Relaxed structures: Ag2InBS4

Films of Ag2InBS4 with (100) faces were cut to different thicknesses. Each has the bulk's composition, and bare surfaces. The in-plane lattice was held at the bulk's, and all atoms relaxed.

Ag2InBS4 (I-4), relaxed in r2SCAN+D4:
{"group": "I-4", "cell": {"a": 5.637, "c": 10.06}, "sites": [["Ag", "2a", 0, 0, 0], ["Ag", "2d", 0, 0.5, 0.75], ["B", "2c", 0, 0.5, 0.25], ["In", "2b", 0, 0, 0.5], ["S", "8g", 0.1998, 0.2954, 0.3564]]}

The (100) surface of Ag2InBS4 (I-4), 5.5 Å film, relaxed in HSE06:
16
Lattice="5.6721 0 0 0 10.0978 0 0 0 18.0482" pbc="T T F"
S 3.888 7.587 6.838
S 0.568 9.244 7.231
Ag 2.857 5.422 7.443
Ag 5.337 1.338 7.735
B 5.282 7.824 8.114
S 4.006 3.343 8.202
In 2.774 9.332 8.28
S 0.785 6.4 8.609
S 2.051 1.351 9.439
In 0.062 4.283 9.768
S 4.503 8.392 9.846
B 3.226 2.775 9.934
Ag 3.172 6.386 10.313
Ag 5.651 0.373 10.605
S 2.268 4.195 10.818
S 4.62 2.538 11.21

The (100) surface of Ag2InBS4 (I-4), 5.5 Å film, relaxed in PBEsol:
16
Lattice="5.547 0 0 0 10.1857 0 0 0 18.0482" pbc="T T F"
S 3.838 7.588 6.84
S 0.557 9.356 7.213
Ag 2.869 5.453 7.502
Ag 5.148 1.285 7.827
B 5.221 7.889 8.116
S 3.891 3.349 8.203
In 2.824 9.53 8.202
S 0.861 6.478 8.623
S 1.913 1.386 9.425
In 5.496 4.437 9.846
S 4.429 8.441 9.845
B 3.1 2.797 9.932
Ag 3.172 6.378 10.221
Ag 5.452 0.36 10.546
S 2.217 4.263 10.835
S 4.483 2.495 11.208

The (100) surface of Ag2InBS4 (I-4), 5.5 Å film, relaxed in r2SCAN:
16
Lattice="5.6593 0 0 0 10.104 0 0 0 18.0482" pbc="T T F"
S 3.886 7.582 6.806
S 0.582 9.272 7.195
Ag 2.9 5.422 7.473
Ag 5.251 1.287 7.781
B 5.293 7.827 8.072
S 3.98 3.331 8.222
In 2.81 9.397 8.242
S 0.81 6.4 8.556
S 2.02 1.348 9.492
In 0.019 4.345 9.806
S 4.509 8.383 9.826
B 3.196 2.775 9.976
Ag 3.238 6.339 10.267
Ag 5.589 0.371 10.575
S 2.248 4.22 10.853
S 4.603 2.53 11.243

The (100) surface of Ag2InBS4 (I-4), 5.5 Å film, relaxed in r2SCAN+D4:
16
Lattice="5.6376 0 0 0 10.0581 0 0 0 18.0482" pbc="T T F"
S 3.877 7.541 6.792
S 0.585 9.235 7.177
Ag 2.885 5.388 7.464
Ag 5.238 1.287 7.788
B 5.281 7.79 8.058
S 3.961 3.316 8.236
In 2.809 9.365 8.224
S 0.816 6.368 8.551
S 2.002 1.339 9.497
In 0.01 4.336 9.824
S 4.496 8.345 9.812
B 3.176 2.761 9.99
Ag 3.218 6.316 10.26
Ag 5.571 0.359 10.584
S 2.234 4.206 10.872
S 4.58 2.512 11.256

The (100) surface of Ag2InBS4 (I-4), 8.3 Å film, relaxed in HSE06:
24
Lattice="5.6721 0 0 0 10.0978 0 0 0 20.8217" pbc="T T F"
S 4.235 6.919 6.275
S 0.626 9.047 6.458
In 2.752 8.63 7.275
Ag 3.04 5.261 7.628
B 5.442 7.703 7.552
Ag 0.076 2.529 8.44
S 0.949 6.436 8.448
S 4.479 8.666 8.947
S 2.011 1.398 9.118
S 3.934 3.775 9.334
Ag 0 0.38 10.411
B 2.836 2.507 10.411
In 0 5.238 10.411
Ag 2.836 7.469 10.411
S 1.738 3.775 11.488
S 3.662 1.398 11.704
S 1.193 8.666 11.874
Ag 5.596 2.529 12.381
S 4.723 6.436 12.374
Ag 2.632 5.261 13.194
B 0.23 7.703 13.27
In 2.92 8.63 13.547
S 5.046 9.047 14.363
S 1.437 6.919 14.547

The (100) surface of Ag2InBS4 (I-4), 8.3 Å film, relaxed in PBEsol:
24
Lattice="5.547 0 0 0 10.1857 0 0 0 20.8217" pbc="T T F"
S 3.948 7.163 6.431
S 0.509 9.195 6.622
In 2.618 8.993 7.618
B 5.249 7.804 7.66
Ag 3.06 5.459 7.906
S 0.84 6.378 8.37
Ag 0.051 2.445 8.503
S 1.969 1.331 9.112
S 4.393 8.623 9.214
S 3.852 3.723 9.328
Ag 0 0.335 10.411
B 2.773 2.481 10.411
In 0 5.289 10.411
Ag 2.773 7.172 10.411
S 1.695 3.723 11.494
S 1.153 8.623 11.607
S 3.578 1.331 11.71
Ag 5.496 2.445 12.318
S 4.707 6.378 12.451
Ag 2.487 5.459 12.916
B 0.297 7.804 13.161
In 2.929 8.993 13.204
S 5.038 9.195 14.2
S 1.599 7.163 14.391

The (100) surface of Ag2InBS4 (I-4), 8.3 Å film, relaxed in r2SCAN:
24
Lattice="5.6593 0 0 0 10.104 0 0 0 20.8217" pbc="T T F"
S 4.004 7.124 6.363
S 0.512 9.153 6.609
B 5.313 7.75 7.605
In 2.625 8.88 7.584
Ag 3.083 5.361 7.801
S 0.815 6.325 8.325
Ag 0.048 2.433 8.45
S 2.013 1.342 9.096
S 4.432 8.551 9.165
S 3.942 3.718 9.349
Ag 0 0.337 10.411
B 2.83 2.464 10.411
In 0 5.272 10.411
Ag 2.83 7.059 10.411
S 1.718 3.718 11.472
S 3.647 1.342 11.726
S 1.227 8.551 11.656
Ag 5.611 2.433 12.372
S 4.844 6.325 12.497
Ag 2.577 5.361 13.021
B 0.346 7.75 13.217
In 3.034 8.88 13.238
S 5.147 9.153 14.213
S 1.655 7.124 14.459

The (100) surface of Ag2InBS4 (I-4), 8.3 Å film, relaxed in r2SCAN+D4:
24
Lattice="5.6376 0 0 0 10.0581 0 0 0 20.8217" pbc="T T F"
S 3.902 7.166 6.398
S 0.443 9.181 6.705
B 5.233 7.733 7.64
In 2.561 8.911 7.692
Ag 3.049 5.344 7.825
S 0.741 6.252 8.27
Ag 0.01 2.368 8.406
S 1.997 1.337 9.097
S 4.374 8.455 9.248
S 3.933 3.694 9.355
Ag 0 0.31 10.411
B 2.819 2.463 10.411
In 0 5.275 10.411
Ag 2.819 6.853 10.411
S 1.704 3.694 11.466
S 1.263 8.455 11.574
S 3.641 1.337 11.725
Ag 5.628 2.368 12.415
S 4.897 6.252 12.552
Ag 2.588 5.344 12.996
In 3.077 8.911 13.129
B 0.404 7.733 13.182
S 5.194 9.181 14.117
S 1.736 7.166 14.424

The (100) surface of Ag2InBS4 (I-4), 11.1 Å film, relaxed in HSE06:
32
Lattice="5.6721 0 0 0 10.0978 0 0 0 23.5952" pbc="T T F"
S 4.521 6.653 6.243
S 0.736 9.021 6.421
In 2.898 8.346 6.851
B 5.548 7.686 7.546
Ag 2.984 5.361 7.684
Ag 0.074 2.414 8.493
S 1.027 6.55 8.62
S 4.42 8.766 8.687
S 2.065 1.342 9.149
S 3.929 3.743 9.27
Ag 0.119 0.187 10.338
B 2.805 2.553 10.378
In 5.651 5.148 10.437
Ag 2.744 7.726 10.354
S 1.685 3.695 11.496
S 4.008 1.592 11.579
S 4.5 6.64 12.016
S 1.151 8.744 12.099
In 2.858 0.099 13.159
Ag 0.092 2.677 13.241
B 0.032 7.602 13.217
Ag 2.717 5.236 13.257
S 4.579 8.792 14.325
S 0.771 6.391 14.446
S 4.089 3.717 14.908
S 1.809 1.501 14.976
Ag 2.762 7.463 15.102
Ag 5.524 0.312 15.911
B 2.96 2.638 16.049
In 5.61 3.297 16.744
S 2.1 3.972 17.174
S 3.987 1.604 17.352

The (100) surface of Ag2InBS4 (I-4), 11.1 Å film, relaxed in PBEsol:
32
Lattice="5.547 0 0 0 10.1857 0 0 0 23.5952" pbc="T T F"
S 4.607 6.613 6.407
In 2.922 8.319 6.745
S 0.767 9.184 6.668
B 5.496 7.78 7.712
Ag 2.979 5.585 7.9
Ag 0.096 2.448 8.649
S 4.283 8.873 8.736
S 1.074 6.685 8.834
S 2.036 1.315 9.196
S 3.815 3.751 9.256
Ag 0.095 0.153 10.308
B 2.747 2.556 10.417
Ag 2.767 7.795 10.425
In 5.517 5.137 10.483
S 3.979 1.581 11.571
S 1.684 3.712 11.566
S 4.341 6.674 12.024
S 1.09 8.805 12.029
In 2.803 0.045 13.113
Ag 0.007 2.702 13.171
B 0.026 7.649 13.178
Ag 2.678 5.245 13.287
S 4.506 8.843 14.34
S 0.738 6.408 14.399
S 1.7 1.592 14.761
S 4.038 3.78 14.859
Ag 2.677 7.541 14.947
Ag 5.342 0.492 15.695
B 2.825 2.687 15.883
In 5.399 3.226 16.85
S 2.006 4.091 16.927
S 3.714 1.52 17.188

The (100) surface of Ag2InBS4 (I-4), 11.1 Å film, relaxed in r2SCAN:
32
Lattice="5.6593 0 0 0 10.104 0 0 0 23.5952" pbc="T T F"
S 4.61 6.599 6.275
S 0.773 9.084 6.492
In 2.93 8.282 6.757
B 5.57 7.72 7.581
Ag 2.999 5.473 7.779
Ag 0.089 2.397 8.557
S 1.051 6.611 8.7
S 4.383 8.798 8.663
S 2.079 1.308 9.151
S 3.92 3.733 9.245
Ag 0.114 0.154 10.313
B 2.806 2.532 10.376
In 5.637 5.129 10.442
Ag 2.785 7.752 10.382
S 1.699 3.686 11.505
S 4.024 1.575 11.577
S 4.465 6.627 12.018
S 1.131 8.738 12.09
In 2.852 0.077 13.153
Ag 0.045 2.7 13.213
B 0.023 7.584 13.219
Ag 2.716 5.206 13.282
S 0.751 6.36 14.444
S 4.569 8.785 14.35
S 1.779 1.559 14.896
S 4.106 3.746 14.932
Ag 2.74 7.449 15.039
Ag 5.49 0.421 15.817
B 2.919 2.668 16.014
In 5.559 3.23 16.838
S 2.057 4.032 17.103
S 3.879 1.547 17.32

The (100) surface of Ag2InBS4 (I-4), 11.1 Å film, relaxed in r2SCAN+D4:
32
Lattice="5.6376 0 0 0 10.0581 0 0 0 23.5952" pbc="T T F"
S 4.587 6.59 6.291
S 0.757 9.083 6.54
In 2.914 8.277 6.78
B 5.541 7.698 7.609
Ag 2.987 5.446 7.788
Ag 0.094 2.365 8.545
S 1.043 6.578 8.71
S 4.356 8.761 8.701
S 2.08 1.28 9.153
S 3.911 3.704 9.237
Ag 0.124 0.147 10.33
B 2.804 2.509 10.371
In 5.61 5.099 10.445
Ag 2.752 7.703 10.396
S 1.697 3.663 11.492
S 4.017 1.562 11.578
S 4.439 6.591 12.017
S 1.122 8.692 12.103
In 2.846 0.07 13.15
Ag 0.066 2.674 13.199
B 0.015 7.538 13.225
Ag 2.695 5.176 13.266
S 0.739 6.309 14.442
S 4.546 8.733 14.358
S 1.776 1.549 14.885
S 4.101 3.732 14.895
Ag 2.724 7.394 15.05
Ag 5.47 0.417 15.808
B 2.915 2.669 15.986
In 5.542 3.248 16.815
S 2.062 4.054 17.055
S 3.87 1.561 17.304

The (100) surface of Ag2InBS4 (I-4), 13.9 Å film, relaxed in HSE06:
40
Lattice="5.6721 0 0 0 10.0978 0 0 0 26.3686" pbc="T T F"
S 4.482 6.665 6.206
S 0.705 9.015 6.398
In 2.865 8.353 6.867
B 5.523 7.669 7.515
Ag 2.979 5.322 7.632
Ag 0.067 2.408 8.446
S 1.025 6.536 8.566
S 4.404 8.717 8.697
S 2.057 1.33 9.096
S 3.921 3.729 9.238
Ag 0.116 0.178 10.282
B 2.794 2.528 10.342
In 5.667 5.131 10.372
Ag 2.765 7.686 10.394
S 1.662 3.662 11.449
S 3.983 1.541 11.534
S 4.549 6.576 12.034
S 1.139 8.742 12.063
In 2.836 0.09 13.184
Ag 0 2.607 13.184
Ag 2.836 5.083 13.184
B 0 7.651 13.184
S 1.123 6.576 14.335
S 4.533 8.742 14.306
S 1.689 1.541 14.835
S 4.01 3.662 14.92
B 2.878 2.528 16.027
In 0.005 5.131 15.997
Ag 2.908 7.686 15.974
Ag 5.556 0.178 16.087
S 1.751 3.729 17.13
S 3.615 1.33 17.273
S 1.268 8.717 17.672
S 4.647 6.536 17.803
Ag 5.605 2.408 17.923
Ag 2.693 5.322 18.736
B 0.149 7.669 18.854
In 2.807 8.353 19.502
S 4.967 9.015 19.97
S 1.19 6.665 20.163

The (100) surface of Ag2InBS4 (I-4), 13.9 Å film, relaxed in PBEsol:
40
Lattice="5.547 0 0 0 10.1857 0 0 0 26.3686" pbc="T T F"
S 4.606 6.606 6.413
S 0.759 9.173 6.673
In 2.913 8.306 6.769
B 5.493 7.769 7.722
Ag 2.971 5.569 7.893
Ag 0.08 2.426 8.629
S 1.09 6.696 8.846
S 4.274 8.837 8.764
S 2.022 1.29 9.17
S 3.796 3.727 9.241
Ag 0.085 0.146 10.305
B 2.731 2.521 10.403
In 5.517 5.119 10.435
Ag 2.8 7.77 10.502
S 1.637 3.661 11.534
S 3.954 1.55 11.562
S 1.101 8.826 12.037
S 4.408 6.629 12.071
In 2.773 0.089 13.184
Ag 0 2.629 13.184
Ag 2.773 5.118 13.184
B 0 7.728 13.184
S 1.139 6.629 14.297
S 4.446 8.826 14.331
S 1.593 1.55 14.807
S 3.91 3.661 14.835
In 0.03 5.119 15.934
Ag 2.747 7.77 15.866
B 2.816 2.521 15.965
Ag 5.462 0.146 16.063
S 1.751 3.727 17.127
S 3.525 1.29 17.199
S 4.457 6.696 17.523
S 1.273 8.837 17.605
Ag 5.467 2.426 17.74
Ag 2.576 5.569 18.475
B 0.054 7.769 18.647
In 2.634 8.306 19.599
S 4.788 9.173 19.696
S 0.941 6.606 19.955

The (100) surface of Ag2InBS4 (I-4), 13.9 Å film, relaxed in r2SCAN:
40
Lattice="5.6593 0 0 0 10.104 0 0 0 26.3686" pbc="T T F"
S 4.596 6.596 6.244
S 0.756 9.075 6.47
In 2.911 8.272 6.755
B 5.559 7.705 7.557
Ag 2.992 5.448 7.737
Ag 0.078 2.394 8.512
S 1.06 6.611 8.668
S 4.37 8.757 8.662
S 2.069 1.298 9.096
S 3.907 3.721 9.217
Ag 0.107 0.152 10.262
B 2.792 2.505 10.342
In 5.65 5.111 10.379
Ag 2.825 7.719 10.428
S 3.998 1.531 11.535
S 1.664 3.643 11.461
S 4.526 6.57 12.043
S 1.131 8.75 12.05
In 2.83 0.086 13.184
Ag 0 2.604 13.184
Ag 2.83 5.067 13.184
B 0 7.657 13.184
S 1.134 6.57 14.326
S 4.528 8.75 14.318
S 1.661 1.531 14.834
S 3.995 3.643 14.908
Ag 2.834 7.719 15.94
B 2.867 2.505 16.027
In 0.009 5.111 15.99
Ag 5.552 0.152 16.106
S 1.752 3.721 17.152
S 3.591 1.298 17.273
S 4.599 6.611 17.7
S 1.289 8.757 17.706
Ag 5.581 2.394 17.857
Ag 2.667 5.448 18.632
B 0.101 7.705 18.812
In 2.748 8.272 19.614
S 4.904 9.075 19.899
S 1.064 6.596 20.125

The (100) surface of Ag2InBS4 (I-4), 13.9 Å film, relaxed in r2SCAN+D4:
40
Lattice="5.6376 0 0 0 10.0581 0 0 0 26.3686" pbc="T T F"
S 4.575 6.583 6.267
S 0.74 9.072 6.514
In 2.895 8.263 6.777
B 5.53 7.686 7.587
Ag 2.975 5.427 7.754
Ag 0.08 2.367 8.508
S 1.054 6.59 8.689
S 4.342 8.726 8.697
S 2.066 1.272 9.104
S 3.893 3.696 9.216
Ag 0.11 0.15 10.284
B 2.785 2.485 10.344
In 5.625 5.082 10.381
Ag 2.814 7.666 10.45
S 3.988 1.523 11.543
S 1.657 3.619 11.459
S 4.505 6.526 12.049
S 1.127 8.704 12.053
In 2.819 0.081 13.184
Ag 0 2.599 13.184
Ag 2.819 5.024 13.184
B 0 7.612 13.184
S 1.133 6.526 14.319
S 4.511 8.704 14.315
S 1.649 1.523 14.826
S 3.98 3.619 14.91
Ag 2.823 7.666 15.918
B 2.853 2.485 16.024
In 0.012 5.082 15.987
Ag 5.528 0.15 16.085
S 1.745 3.696 17.153
S 3.572 1.272 17.264
S 4.584 6.59 17.68
S 1.296 8.726 17.672
Ag 5.557 2.367 17.861
Ag 2.662 5.427 18.614
B 0.107 7.686 18.782
In 2.743 8.263 19.592
S 4.898 9.072 19.855
S 1.063 6.583 20.102
